Relaxed surfaces of AuZn2GaSe4 (I-42m)

Miller indices refer to the conventional cell with roughly a = 5.8 Å, c = 11.2 Å. A slab's termination, or an adsorbate's site, needn't be the most stable one. Unless it was free, the lattice is the bulk crystal's, which may come from another functional.

A (110) slab (3 Au, 3 Ga, 12 Se and 6 Zn atoms), relaxed in r2SCAN with the first 8 atoms held:
24
Lattice="6.9582 0 0 -2.1396 6.6211 0 0 0 24.5643" pbc="T T F"
Au 0 0 11.204
Se 2.438 0.892 11.204
Ga 2.409 3.311 11.204
Se 4.72 4.027 11.204
Se 1.24 4.162 13.143
Zn 3.479 0 13.252
Zn -1.07 3.311 13.252
Se 5.789 0.851 13.36
Se 2.356 0.634 7.001
Se 4.94 4.185 7.001
Au 2.843 2.995 7.633
Ga -1.831 6.397 7.732
Zn 3.414 0.017 9.109
Se 5.721 0.9 9.077
Zn 5.852 3.367 9.109
Se 1.22 4.176 9.301
Se 2.302 0.854 15.239
Se 4.714 4.168 15.239
Ga -2.089 6.584 15.309
Au 1.839 3.726 15.574
Zn -0.64 3.178 16.762
Zn 1.598 6.253 16.762
Se 5.875 0.788 17.262
Se 1.184 4.202 17.934

A (102) slab (6 Au, 6 Ga, 24 Se and 12 Zn atoms), relaxed in r2SCAN with the first 16 atoms held:
48
Lattice="5.7904 0 0 0 16.147 0 0 0 24.4713" pbc="T T F"
Se 1.371 1.929 11.145
Ga 0 3.921 11.227
Zn 0 7.957 11.227
Au 0 11.994 11.227
Se 1.524 14.095 11.202
Zn 0 16.031 11.227
Se 1.371 5.912 11.309
Se 1.524 9.893 11.252
Au 2.895 1.844 13.244
Se 4.419 3.945 13.22
Zn 2.895 5.881 13.244
Se 4.266 7.926 13.163
Ga 2.895 9.918 13.244
Zn 2.895 13.954 13.244
Se 4.266 11.909 13.326
Se 4.419 15.89 13.269
Se 1.182 6.069 6.568
Se 1.761 2.349 6.982
Se 1.643 13.828 7.166
Se 1.466 9.959 7.259
Au 1.049 0.058 7.362
Zn 0.33 4.045 7.768
Ga 0.412 7.911 7.807
Zn 0.383 12.009 8.049
Au 2.106 6.025 8.899
Zn 2.879 1.887 9.096
Zn 2.945 9.956 9.223
Se 4.147 12.058 9.234
Ga 2.884 14.204 9.182
Se 4.38 16.074 9.192
Se 4.293 4.018 9.316
Se 4.331 7.913 9.262
Se 1.252 1.78 15.237
Zn 0.05 3.882 15.248
Se 1.436 5.925 15.209
Se 1.398 9.82 15.155
Se 1.485 13.911 15.279
Ga 5.779 15.781 15.289
Zn 5.774 11.951 15.375
Au 5.001 7.813 15.573
Zn 3.278 1.829 16.422
Ga 3.308 5.927 16.664
Zn 3.225 9.793 16.703
Au 3.945 13.78 17.11
Se 4.361 3.879 17.212
Se 4.538 0.01 17.305
Se 4.656 11.489 17.489
Se 4.077 7.769 17.903

A (101) slab (6 Au, 6 Ga, 24 Se and 12 Zn atoms), relaxed in r2SCAN with the first 22 atoms held:
48
Lattice="6.9582 0 0 -2.1396 10.5307 0 0 0 29.666" pbc="T T F"
Se 1.169 4.157 11.565
Se 3.579 9.422 11.565
Au 4.549 1.102 12.259
Au 0 6.368 12.259
Se 2.111 0.542 12.952
Se 4.521 5.807 12.952
Zn 1.07 2.694 13.546
Zn 3.479 7.96 13.546
Se 5.718 2.244 14.276
Se 1.169 7.509 14.276
Ga 4.549 4.286 14.833
Ga 0 9.552 14.833
Se 2.239 3.836 15.39
Se 4.648 9.101 15.39
Zn 5.619 0.613 16.12
Zn 1.07 5.878 16.12
Se 5.718 5.259 16.714
Se 1.169 10.524 16.714
Au 2.14 2.205 17.407
Au 4.549 7.47 17.407
Se -0.298 1.644 18.101
Se 2.111 6.91 18.101
Se 2.227 9.725 7.639
Se 0.099 4.805 7.744
Au 6.54 0.11 8.067
Zn 3.807 1.139 8.897
Se 3.509 6.291 8.993
Zn -1.047 6.424 8.993
Se 1.359 1.269 9.193
Ga 0.096 3.374 9.551
Ga 2.481 8.341 9.662
Se 4.762 2.805 10.277
Se 0.13 8.077 10.292
Zn 3.425 4.838 10.941
Zn -1.1 10.081 10.985
Zn 5.744 3.812 18.726
Zn 1.081 9.048 18.684
Se 3.341 3.459 19.344
Se -1.255 8.719 19.407
Ga 2.059 5.425 20.025
Ga 6.7 0.28 20.105
Se 2.158 10.418 20.467
Zn 5.306 6.716 20.644
Se -0.172 4.827 20.681
Zn 2.63 1.7 20.762
Au 2.544 8.329 21.58
Se 0.74 1.211 21.986
Se 3.358 6.115 21.967

A (001) slab (3 Au, 3 Ga, 12 Se and 6 Zn atoms), relaxed in r2SCAN:
24
Lattice="5.7904 0 0 0 5.7904 0 0 0 31.0981" pbc="T T F"
Se 1.821 1.524 8.373
Zn 0 2.895 8.409
Se 3.969 4.266 8.373
Au 0 0 9.096
Ga 2.895 2.895 10.124
Se 4.357 1.462 11.348
Se 1.433 4.328 11.348
Zn 2.895 0 12.718
Zn 0 2.895 12.754
Se 1.381 1.371 14.105
Se 4.409 4.419 14.105
Ga 0 0 15.549
Au 2.895 2.895 15.549
Se 4.409 1.371 16.993
Se 1.381 4.419 16.993
Zn 0 2.895 18.344
Zn 2.895 0 18.38
Se 1.433 1.462 19.75
Se 4.357 4.328 19.75
Ga 2.895 2.895 20.974
Au 0 0 22.002
Se 3.969 1.524 22.725
Zn 0 2.895 22.69
Se 1.821 4.266 22.725
